Relaxed structures from a DFT study of interstitial B at the perfect screw dislocation in Si (Fd-3m)

They can include metastable forms and reference structures, such as a clean host or a free molecule. Learned potentials proposed many of the starting structures, and made any amorphous part.

The defect in the dipole's cell (BSi576, charge +1), relaxed in r2SCAN:
577
Lattice="20.3435 -18.8596 1.9249 19.8426 18.8596 -1.9245 0 0 15.3992" pbc="T T T"
Si 28.889 9.81 -0.964
Si 26.658 9.058 -0.751
Si 13.273 8.99 -0.711
Si 13.275 6.628 -0.637
Si 15.498 9.778 -0.558
Si 24.405 13.011 -0.58
Si 17.762 5.878 -0.463
Si 24.447 5.901 -0.544
Si 19.981 6.682 -0.453
Si 19.969 9.039 -0.495
Si 22.192 9.841 -0.539
Si 15.494 12.136 -0.528
Si 22.183 12.201 -0.485
Si 17.715 12.933 -0.447
Si 17.794 3.523 -0.322
Si 17.694 15.288 -0.314
Si 19.907 16.102 -0.291
Si 13.576 -0.452 0.048
Si 15.742 0.367 -0.028
Si 32.51 0.357 -0.003
Si 39.081 0.388 0.012
Si 19.86 18.453 -0.038
Si 26.679 -0.401 0.061
Si 5.598 0.438 0.081
Si 24.631 -3.522 0.405
Si 13.503 -2.811 0.359
Si 28.747 0.577 0.442
Si 5.488 2.781 0.358
Si 34.546 3.493 0.402
Si 32.33 2.684 0.542
Si 11.317 -3.702 0.642
Si 26.854 -2.722 0.558
Si 7.721 3.503 0.609
Si 11.304 -6.022 0.716
Si 7.712 5.876 0.704
Si 29.144 -6.686 0.845
Si 30.012 6.681 0.845
Si 30.02 9.039 0.918
Si 9.052 -6.689 1.039
Si 9.927 6.645 1.05
Si 9.925 9.007 0.97
Si 31.363 -5.916 1.172
Si 27.74 3.701 1.235
Si 27.759 6.019 1.16
Si 12.159 9.757 1.186
Si 25.542 9.851 1.219
Si 31.368 -3.55 1.261
Si 12.21 2.678 1.349
Si 14.406 5.858 1.34
Si 25.541 12.215 1.29
Si 6.759 -2.666 1.378
Si 16.632 6.649 1.438
Si 23.327 6.695 1.391
Si 16.619 9.006 1.387
Si 23.318 9.056 1.364
Si 18.842 9.805 1.431
Si 14.379 12.906 1.395
Si 4.538 -3.487 1.5
Si 33.594 -2.803 1.537
Si 25.567 2.786 1.534
Si 14.428 3.496 1.491
Si 21.105 5.899 1.476
Si 18.829 12.161 1.476
Si 21.049 12.964 1.465
Si 10.293 -0.549 1.605
Si 18.918 2.735 1.637
Si 21.13 3.542 1.61
Si 21.018 15.318 1.61
Si 33.581 -0.46 1.882
Si 23.338 -0.388 1.935
Si 2.204 0.414 1.91
Si 12.414 0.355 1.885
Si 18.997 0.386 1.905
Si 25.501 0.429 1.874
Si 35.774 0.367 1.939
Si 16.788 -0.428 1.956
Si 6.675 -0.342 2.029
Si 19.165 -16.121 2.182
Si 21.375 -15.306 2.202
Si 21.27 -3.544 2.213
Si 16.826 -2.781 2.189
Si 21.35 -12.952 2.333
Si 19.083 -6.7 2.34
Si 14.615 -3.586 2.291
Si 23.48 -2.731 2.262
Si 35.679 2.712 2.271
Si 4.364 3.57 2.285
Si 16.89 -12.211 2.375
Si 23.568 -12.153 2.408
Si 16.876 -9.855 2.425
Si 23.563 -9.796 2.441
Si 19.097 -9.055 2.382
Si 14.628 -5.941 2.42
Si 21.301 -5.898 2.351
Si 14.669 -13.009 2.469
Si 25.785 -6.638 2.516
Si 10.155 -2.773 2.51
Si 12.412 -9.084 2.622
Si 25.783 -8.993 2.579
Si 12.414 -6.737 2.63
Si 28.036 -3.507 2.586
Si 31.162 3.512 2.566
Si 28.021 -5.875 2.704
Si 8.816 2.863 2.656
Si 31.156 5.872 2.696
Si 8.712 0.557 2.933
Si 28.775 0.608 2.896
Si 28.89 9.84 2.895
Si 7.932 -5.867 3.03
Si 11.061 5.843 3.041
Si 32.509 -6.754 3.1
Si 28.908 2.917 3.079
Si 26.645 6.753 3.129
Si 26.654 9.1 3.129
Si 7.945 -3.498 3.152
Si 30.252 -2.782 3.181
Si 11.065 3.478 3.183
Si 13.282 6.639 3.231
Si 13.272 9.002 3.167
Si 24.436 5.935 3.322
Si 15.5 9.78 3.301
Si 22.192 9.83 3.308
Si 15.489 12.136 3.337
Si 24.405 12.996 3.259
Si 24.446 3.58 3.449
Si 17.759 5.87 3.387
Si 19.98 6.673 3.395
Si 19.969 9.03 3.353
Si 22.184 12.189 3.361
Si 17.708 12.938 3.413
Si 34.715 -3.601 3.453
Si 3.386 -2.721 3.484
Si 15.57 2.706 3.476
Si 17.789 3.513 3.528
Si 36.926 -2.789 3.557
Si 22.24 2.768 3.561
Si 17.678 15.293 3.555
Si 19.893 16.102 3.573
Si 3.239 -0.382 3.828
Si 36.914 -0.437 3.811
Si 26.757 -0.339 3.758
Si 15.623 0.363 3.837
Si 22.287 0.419 3.84
Si 13.394 -0.455 3.935
Si 20.101 -0.402 3.865
Si 5.406 0.431 3.903
Si 32.543 0.375 3.863
Si 39.108 0.383 3.85
Si 19.832 18.451 3.851
Si 30.431 -0.558 4.049
Si 22.497 -16.097 4.102
Si 18.048 -15.338 4.143
Si 17.946 -3.567 4.128
Si 20.156 -2.754 4.106
Si 24.628 -3.495 4.242
Si 13.491 -2.799 4.21
Si 5.473 2.789 4.211
Si 18.015 -12.983 4.278
Si 24.688 -12.937 4.336
Si 20.233 -12.179 4.268
Si 20.22 -9.822 4.309
Si 15.752 -6.721 4.332
Si 22.432 -6.663 4.299
Si 17.969 -5.921 4.258
Si 34.54 3.5 4.25
Si 13.545 -12.228 4.436
Si 15.759 -9.077 4.365
Si 22.442 -9.021 4.351
Si 24.654 -5.858 4.394
Si 26.846 -2.673 4.359
Si 32.322 2.699 4.38
Si 26.911 -12.158 4.506
Si 13.54 -9.877 4.501
Si 26.908 -9.805 4.518
Si 11.258 -3.52 4.459
Si 7.659 3.678 4.495
Si 11.265 -5.894 4.553
Si 7.669 5.996 4.568
Si 29.141 -6.697 4.688
Si 30.02 6.678 4.681
Si 29.137 -9.055 4.763
Si 9.927 9.011 4.815
Si 30.021 9.036 4.761
Si 9.049 -6.659 4.899
Si 9.923 6.656 4.892
Si 31.391 -6.023 5.003
Si 27.786 5.959 5.005
Si 31.404 -3.704 5.06
Si 27.772 3.612 5.058
Si 12.146 9.788 5.067
Si 25.525 9.882 5.082
Si 6.77 -2.699 5.198
Si 12.219 2.649 5.229
Si 14.409 5.839 5.196
Si 16.624 9.001 5.239
Si 23.312 9.064 5.224
Si 25.527 12.232 5.152
Si 4.547 -3.506 5.336
Si 14.437 3.475 5.349
Si 21.1 5.904 5.334
Si 16.633 6.642 5.291
Si 23.317 6.706 5.258
Si 18.848 9.802 5.28
Si 18.839 12.16 5.324
Si 14.362 12.915 5.256
Si 21.061 12.965 5.313
Si 33.587 -2.816 5.375
Si 25.576 2.799 5.374
Si 8.694 0.529 5.454
Si 18.916 2.737 5.491
Si 21.128 3.549 5.471
Si 21.035 15.323 5.454
Si 33.681 -0.459 5.701
Si 6.574 -0.375 5.735
Si 25.662 0.451 5.679
Si 16.799 -0.427 5.771
Si 23.45 -0.373 5.774
Si 2.196 0.408 5.817
Si 18.997 0.387 5.753
Si 35.841 0.361 5.779
Si 12.309 0.325 5.88
Si 19.174 -16.126 6.03
Si 16.827 -2.779 6.03
Si 21.383 -15.317 6.05
Si 14.617 -3.587 6.136
Si 21.279 -3.533 6.063
Si 23.492 -2.719 6.109
Si 35.685 2.702 6.106
Si 4.357 3.565 6.142
Si 21.355 -12.961 6.182
Si 16.891 -12.206 6.225
Si 19.099 -9.049 6.233
Si 19.088 -6.693 6.192
Si 21.306 -5.89 6.2
Si 14.67 -13.003 6.322
Si 23.573 -12.162 6.258
Si 16.879 -9.849 6.275
Si 23.561 -9.807 6.289
Si 14.632 -5.941 6.261
Si 12.409 -9.076 6.442
Si 25.787 -9.029 6.42
Si 12.409 -6.721 6.431
Si 25.775 -6.668 6.353
Si 27.987 -3.521 6.388
Si 8.824 2.752 6.362
Si 31.149 3.517 6.403
Si 27.998 -5.887 6.537
Si 10.164 -2.88 6.505
Si 30.412 -0.598 6.503
Si 31.149 5.88 6.541
Si 28.89 9.824 6.742
Si 10.273 -0.576 6.783
Si 7.915 -5.859 6.893
Si 30.223 -2.883 6.879
Si 28.907 2.879 6.942
Si 11.043 5.845 6.885
Si 26.645 6.752 6.949
Si 32.478 -6.712 7.004
Si 7.915 -3.495 7.033
Si 11.033 3.477 7.006
Si 13.274 8.982 7.01
Si 26.652 9.095 6.964
Si 13.276 6.622 7.074
Si 15.498 9.777 7.147
Si 24.409 13.008 7.126
Si 17.765 5.877 7.241
Si 24.444 5.924 7.174
Si 19.973 9.038 7.208
Si 22.194 9.841 7.166
Si 15.492 12.136 7.181
Si 22.187 12.2 7.217
Si 34.67 -3.591 7.318
Si 3.411 -2.725 7.326
Si 15.586 2.71 7.337
Si 24.469 3.565 7.311
Si 19.984 6.681 7.252
Si 17.714 12.933 7.257
Si 36.888 -2.787 7.426
Si 22.256 2.762 7.414
Si 17.798 3.523 7.385
Si 17.689 15.288 7.391
Si 19.904 16.101 7.411
Si 32.383 0.318 7.547
Si 28.794 0.627 7.581
Si 3.375 -0.381 7.686
Si 20.124 -0.399 7.715
Si 26.685 -0.381 7.701
Si 36.844 -0.439 7.71
Si 15.744 0.368 7.679
Si 22.349 0.413 7.687
Si 39.043 0.378 7.727
Si 19.847 18.452 7.663
Si 13.578 -0.449 7.753
Si 5.599 0.437 7.784
Si 22.488 -16.098 7.966
Si 18.049 -15.339 7.986
Si 17.944 -3.559 7.976
Si 20.158 -2.752 7.956
Si 18.015 -12.986 8.124
Si 20.232 -12.183 8.113
Si 22.426 -6.672 8.146
Si 17.966 -5.916 8.107
Si 24.621 -3.516 8.085
Si 13.505 -2.808 8.061
Si 5.488 2.781 8.06
Si 34.528 3.473 8.081
Si 24.686 -12.941 8.195
Si 20.218 -9.828 8.156
Si 15.755 -9.073 8.214
Si 22.438 -9.029 8.197
Si 15.747 -6.717 8.184
Si 24.647 -5.878 8.234
Si 26.841 -2.724 8.219
Si 32.311 2.645 8.178
Si 13.536 -12.212 8.282
Si 13.528 -9.85 8.346
Si 11.32 -3.698 8.344
Si 7.72 3.505 8.309
Si 26.902 -12.143 8.403
Si 26.9 -9.795 8.394
Si 11.307 -6.016 8.418
Si 7.711 5.879 8.403
Si 29.127 -6.702 8.523
Si 30.025 6.683 8.535
Si 29.138 -9.059 8.608
Si 30.026 9.04 8.617
Si 9.054 -6.678 8.743
Si 9.925 6.65 8.748
Si 9.921 9.014 8.667
Si 27.772 6.028 8.848
Si 31.317 -5.872 8.875
Si 27.765 3.713 8.88
Si 12.145 9.787 8.888
Si 25.544 9.852 8.941
Si 31.25 -3.481 8.958
Si 14.408 5.852 9.044
Si 25.543 12.216 9.003
Si 6.762 -2.666 9.079
Si 12.208 2.679 9.05
Si 16.631 6.649 9.139
Si 23.327 6.703 9.108
Si 16.622 9.006 9.088
Si 23.319 9.061 9.074
Si 18.844 9.806 9.131
Si 14.363 12.923 9.09
Si 4.543 -3.489 9.202
Si 33.51 -2.81 9.243
Si 25.609 2.781 9.24
Si 14.427 3.492 9.193
Si 21.108 5.9 9.184
Si 18.833 12.161 9.175
Si 21.052 12.965 9.165
Si 10.291 -0.548 9.304
Si 18.925 2.735 9.343
Si 21.138 3.543 9.322
Si 21.024 15.319 9.306
Si 33.398 -0.473 9.533
Si 2.196 0.412 9.61
Si 12.411 0.356 9.586
Si 19.004 0.386 9.618
Si 25.691 0.418 9.636
Si 35.645 0.353 9.638
Si 16.794 -0.428 9.661
Si 23.465 -0.378 9.67
Si 6.68 -0.341 9.729
Si 19.15 -16.13 9.887
Si 21.362 -15.317 9.905
Si 21.279 -3.539 9.911
Si 16.833 -2.781 9.889
Si 29.076 0.675 9.907
Si 21.338 -12.965 10.034
Si 19.085 -6.7 10.039
Si 21.305 -5.898 10.05
Si 14.62 -3.585 9.991
Si 23.495 -2.734 9.962
Si 35.634 2.699 9.97
Si 4.363 3.57 9.986
Si 16.882 -12.22 10.071
Si 23.557 -12.169 10.108
Si 16.873 -9.861 10.122
Si 23.545 -9.817 10.139
Si 19.094 -9.059 10.081
Si 14.632 -5.94 10.12
Si 14.659 -13.023 10.157
Si 25.742 -6.679 10.208
Si 10.155 -2.771 10.212
Si 31.178 3.465 10.227
Si 12.417 -9.083 10.32
Si 25.762 -9.023 10.275
Si 12.417 -6.735 10.33
Si 27.907 -3.629 10.256
Si 27.979 -5.962 10.387
Si 8.816 2.866 10.355
Si 31.155 5.839 10.382
Si 8.714 0.56 10.633
Si 28.894 9.828 10.598
Si 7.933 -5.866 10.736
Si 28.913 2.843 10.702
Si 11.059 5.85 10.741
Si 32.481 -6.71 10.795
Si 29.992 -2.653 10.806
Si 26.668 6.705 10.846
Si 26.666 9.067 10.84
Si 7.946 -3.497 10.855
Si 11.064 3.483 10.883
Si 13.28 6.645 10.925
Si 13.269 9.01 10.854
Si 24.447 5.918 11.026
Si 15.497 9.788 10.994
Si 22.19 9.834 11.012
Si 15.487 12.145 11.024
Si 24.405 12.999 10.964
Si 34.686 -3.58 11.147
Si 17.758 5.87 11.087
Si 19.978 6.675 11.096
Si 19.969 9.032 11.054
Si 22.184 12.192 11.063
Si 17.709 12.942 11.105
Si 3.391 -2.72 11.183
B 29.047 -0.781 11.166
Si 15.568 2.702 11.175
Si 17.786 3.514 11.227
Si 24.476 3.559 11.155
Si 17.685 15.297 11.238
Si 36.907 -2.784 11.253
Si 22.262 2.757 11.265
Si 19.899 16.106 11.263
Si 26.968 -0.542 11.531
Si 3.244 -0.38 11.522
Si 36.859 -0.431 11.494
Si 15.614 0.359 11.533
Si 22.336 0.407 11.545
Si 39.072 0.383 11.538
Si 19.834 18.456 11.529
Si 13.388 -0.458 11.633
Si 20.133 -0.406 11.563
Si 5.41 0.434 11.599
Si 32.472 0.355 11.638
Si 22.495 -16.098 11.803
Si 18.016 -15.355 11.843
Si 17.95 -3.57 11.828
Si 20.163 -2.758 11.808
Si 13.49 -2.802 11.909
Si 5.476 2.792 11.91
Si 17.996 -12.999 11.978
Si 24.687 -12.937 12.036
Si 20.217 -12.195 11.968
Si 20.204 -9.84 12.01
Si 15.752 -6.728 12.032
Si 22.408 -6.695 12.003
Si 17.97 -5.926 11.958
Si 24.559 -3.567 11.959
Si 34.51 3.487 11.963
Si 13.542 -12.247 12.13
Si 15.755 -9.086 12.064
Si 22.425 -9.047 12.052
Si 24.627 -5.913 12.102
Si 26.774 -2.839 12.091
Si 32.274 2.698 12.119
Si 26.911 -12.155 12.207
Si 13.536 -9.891 12.198
Si 26.907 -9.799 12.219
Si 11.258 -3.524 12.159
Si 7.661 3.683 12.195
Si 11.265 -5.899 12.254
Si 7.672 6.002 12.269
Si 29.134 -6.685 12.387
Si 30.389 -0.249 12.437
Si 30.024 6.634 12.38
Si 29.139 -9.045 12.464
Si 9.927 9.027 12.517
Si 30.018 9.004 12.459
Si 9.05 -6.668 12.601
Si 9.924 6.668 12.593
Si 31.356 -5.9 12.667
Si 31.328 -3.53 12.697
Si 27.817 5.836 12.705
Si 12.145 9.816 12.739
Si 27.825 3.437 12.805
Si 25.53 9.869 12.78
Si 6.771 -2.697 12.898
Si 12.217 2.649 12.926
Si 14.407 5.839 12.888
Si 16.621 9.004 12.933
Si 23.313 9.06 12.921
Si 25.529 12.224 12.851
Si 14.369 12.927 12.942
Si 4.548 -3.504 13.038
Si 14.435 3.475 13.045
Si 21.1 5.902 13.029
Si 16.63 6.644 12.986
Si 23.32 6.7 12.952
Si 18.845 9.806 12.977
Si 18.837 12.163 13.018
Si 21.058 12.969 13.01
Si 33.569 -2.778 13.068
Si 25.599 2.717 13.067
Si 21.035 15.326 13.15
Si 8.694 0.53 13.153
Si 18.915 2.735 13.184
Si 21.128 3.546 13.162
Si 6.575 -0.373 13.433
Si 18.987 0.383 13.432
Si 25.769 0.365 13.379
Si 16.792 -0.433 13.459
Si 23.508 -0.401 13.469
Si 33.683 -0.432 13.454
Si 2.198 0.413 13.504
Si 35.846 0.376 13.49
Si 12.306 0.325 13.577
Si 19.162 -16.127 13.726
Si 21.375 -15.319 13.748
Si 16.823 -2.784 13.728
Si 14.613 -3.595 13.834
Si 21.268 -3.543 13.774
Si 23.481 -2.741 13.831
Si 35.682 2.715 13.816
Si 4.36 3.568 13.84
Si 21.351 -12.964 13.881
Si 16.878 -12.217 13.928
Si 19.091 -9.058 13.935
Si 19.081 -6.701 13.895
Si 21.3 -5.9 13.905
Si 14.653 -13.014 14.028
Si 23.571 -12.164 13.958
Si 16.87 -9.859 13.977
Si 23.559 -9.81 13.991
Si 14.628 -5.95 13.96
Si 12.405 -9.094 14.142
Si 25.788 -9.032 14.125
Si 12.405 -6.735 14.13
Si 25.776 -6.672 14.066
Si 27.99 -3.535 14.127
Si 8.826 2.753 14.061
Si 10.162 -2.882 14.204
Si 31.119 3.485 14.166
Si 28.007 -5.895 14.257
Si 31.135 5.856 14.261
Si 10.272 -0.577 14.482
Si 7.915 -5.862 14.592
Si 30.24 -2.87 14.639
Si 11.044 5.847 14.582
Si 26.66 6.701 14.631
Si 32.478 -6.673 14.654
Si 7.914 -3.497 14.733
Si 11.034 3.478 14.704
Si 30.443 -0.538 14.762
Si 28.915 2.747 14.791
Si 34.693 -3.579 14.992
Si 3.41 -2.72 15.023
Si 15.583 2.71 15.032
Si 24.466 3.539 14.984
Si 36.911 -2.78 15.108
Si 22.247 2.752 15.099
Si 22.313 0.399 15.336
Si 3.372 -0.378 15.379
Si 20.097 -0.408 15.387
Si 36.898 -0.433 15.392
Si 22.49 -16.095 15.661
Si 18.048 -15.333 15.686
Si 17.933 -3.566 15.677
Si 20.142 -2.758 15.658
Si 18.015 -12.981 15.825
Si 20.233 -12.181 15.813
Si 17.959 -5.922 15.808
Si 24.69 -12.937 15.895
Si 20.219 -9.827 15.857
Si 15.748 -9.081 15.917
Si 22.44 -9.028 15.899
Si 15.74 -6.725 15.884
Si 22.428 -6.673 15.851
Si 24.651 -5.878 15.947
Si 13.525 -12.227 15.993
Si 13.52 -9.863 16.05
Si 26.905 -12.139 16.106
Si 26.906 -9.789 16.099
Si 29.143 -9.047 16.319
